Relaxed crystal structures

Li5Ir2AlSi2 (R-3m), relaxed in r2SCAN:
{"group": "R-3m", "cell": {"a": 4.166, "c": 28.478}, "sites": [["Al", "3a", 0, 0, 0], ["Li", "6c", 0, 0, 0.0926], ["Li", "6c", 0, 0, 0.2117], ["Ir", "6c", 0, 0, 0.3027], ["Si", "6c", 0, 0, 0.3918], ["Li", "3b", 0, 0, 0.5]]}

Li5Ir2AlSi2 (R3m), relaxed in r2SCAN:
{"group": "R3m", "cell": {"a": 4.114, "c": 27.322}, "sites": [["Li", "3a", 0, 0, 0], ["Li", "3a", 0, 0, 0.094], ["Li", "3a", 0, 0, 0.2966], ["Li", "3a", 0, 0, 0.5891], ["Li", "3a", 0, 0, 0.785], ["Ir", "3a", 0, 0, 0.3902], ["Ir", "3a", 0, 0, 0.8739], ["Al", "3a", 0, 0, 0.4896], ["Si", "3a", 0, 0, 0.2074], ["Si", "3a", 0, 0, 0.703]]}

Li5Ir2AlSi2 (R3m), relaxed in r2SCAN:
{"group": "R3m", "cell": {"a": 4.193, "c": 26.023}, "sites": [["Al", "3a", 0, 0, 0], ["Li", "3a", 0, 0, 0.1038], ["Si", "3a", 0, 0, 0.2087], ["Ir", "3a", 0, 0, 0.3027], ["Si", "3a", 0, 0, 0.3955], ["Li", "3a", 0, 0, 0.5034], ["Li", "3a", 0, 0, 0.6027], ["Ir", "3a", 0, 0, 0.7084], ["Li", "3a", 0, 0, 0.8087], ["Li", "3a", 0, 0, 0.9048]]}

Li5Rh2AlSi2 (R3m), relaxed in r2SCAN:
{"group": "R3m", "cell": {"a": 4.185, "c": 26.114}, "sites": [["Al", "3a", 0, 0, 0], ["Li", "3a", 0, 0, 0.1031], ["Si", "3a", 0, 0, 0.2067], ["Rh", "3a", 0, 0, 0.3023], ["Si", "3a", 0, 0, 0.3934], ["Li", "3a", 0, 0, 0.5013], ["Li", "3a", 0, 0, 0.6009], ["Rh", "3a", 0, 0, 0.707], ["Li", "3a", 0, 0, 0.8078], ["Li", "3a", 0, 0, 0.9034]]}

RuCu2AlSi (P4mm), relaxed in r2SCAN:
{"group": "P4mm", "cell": {"a": 2.972, "c": 13.867}, "sites": [["Si", "1a", 0, 0, 0], ["Ru", "1b", 0.5, 0.5, 0.0975], ["Si", "1a", 0, 0, 0.2099], ["Ru", "1b", 0.5, 0.5, 0.3042], ["Al", "1a", 0, 0, 0.4152], ["Cu", "1b", 0.5, 0.5, 0.5144], ["Cu", "1a", 0, 0, 0.6116], ["Al", "1b", 0.5, 0.5, 0.7098], ["Cu", "1a", 0, 0, 0.8089], ["Cu", "1b", 0.5, 0.5, 0.9041]]}

RuCu2AlSi (I4mm), relaxed in r2SCAN:
{"group": "I4mm", "cell": {"a": 2.994, "c": 13.717}, "sites": [["Si", "2a", 0, 0, 0], ["Ru", "2a", 0, 0, 0.5947], ["Al", "2a", 0, 0, 0.2069], ["Cu", "2a", 0, 0, 0.8069], ["Cu", "2a", 0, 0, 0.4013]]}

OsCu2AlSi (I4mm), relaxed in r2SCAN:
{"group": "I4mm", "cell": {"a": 3.012, "c": 13.706}, "sites": [["Si", "2a", 0, 0, 0], ["Os", "2a", 0, 0, 0.5951], ["Al", "2a", 0, 0, 0.2082], ["Cu", "2a", 0, 0, 0.8077], ["Cu", "2a", 0, 0, 0.4008]]}

RuCu2AlSi (P4/mmm), relaxed in r2SCAN:
{"group": "P4/mmm", "cell": {"a": 2.961, "c": 14.106}, "sites": [["Cu", "1a", 0, 0, 0], ["Al", "2h", 0.5, 0.5, 0.1055], ["Ru", "2g", 0, 0, 0.2153], ["Si", "2h", 0.5, 0.5, 0.3097], ["Cu", "2g", 0, 0, 0.4057], ["Cu", "1d", 0.5, 0.5, 0.5]]}

RuCu2AlSi (Cmcm), relaxed in r2SCAN:
{"group": "Cmcm", "cell": {"a": 4.215, "b": 13.691, "c": 4.227}, "sites": [["Ru", "4c", 0, 0.2501, 0.25], ["Si", "4c", 0, 0.8501, 0.25], ["Al", "4c", 0, 0.6437, 0.25], ["Cu", "4c", 0, 0.4511, 0.25], ["Cu", "4c", 0, 0.0473, 0.25]]}

RuCu2AlSi (P4/nmm), relaxed in r2SCAN:
{"group": "P4/nmm", "origin": 2, "cell": {"a": 2.995, "c": 13.689}, "sites": [["Cu", "2c", 0.25, 0.25, 0.0487], ["Al", "2c", 0.25, 0.25, 0.8522], ["Ru", "2c", 0.25, 0.25, 0.2608], ["Si", "2c", 0.25, 0.25, 0.6452], ["Cu", "2c", 0.25, 0.25, 0.4544]]}

RuCu2AlSi (P4/mmm), relaxed in r2SCAN:
{"group": "P4/mmm", "cell": {"a": 2.989, "c": 13.76}, "sites": [["Al", "1a", 0, 0, 0], ["Ru", "2h", 0.5, 0.5, 0.1132], ["Si", "2g", 0, 0, 0.2063], ["Cu", "2h", 0.5, 0.5, 0.3057], ["Cu", "2g", 0, 0, 0.4008], ["Al", "1d", 0.5, 0.5, 0.5]]}

Rh2Ag5AlSi2 (P4/mmm), relaxed in r2SCAN:
{"group": "P4/mmm", "cell": {"a": 2.936, "c": 17.928}, "sites": [["Al", "1a", 0, 0, 0], ["Rh", "2h", 0.5, 0.5, 0.092], ["Si", "2g", 0, 0, 0.1677], ["Ag", "2h", 0.5, 0.5, 0.2734], ["Ag", "2g", 0, 0, 0.3881], ["Ag", "1d", 0.5, 0.5, 0.5]]}

RuCu2AlSi (P4/nmm), relaxed in PBEsol:
{"group": "P4/nmm", "origin": 2, "cell": {"a": 2.995, "c": 13.65}, "sites": [["Cu", "2c", 0.25, 0.25, 0.0487], ["Al", "2c", 0.25, 0.25, 0.8516], ["Ru", "2c", 0.25, 0.25, 0.2607], ["Si", "2c", 0.25, 0.25, 0.6444], ["Cu", "2c", 0.25, 0.25, 0.4546]]}
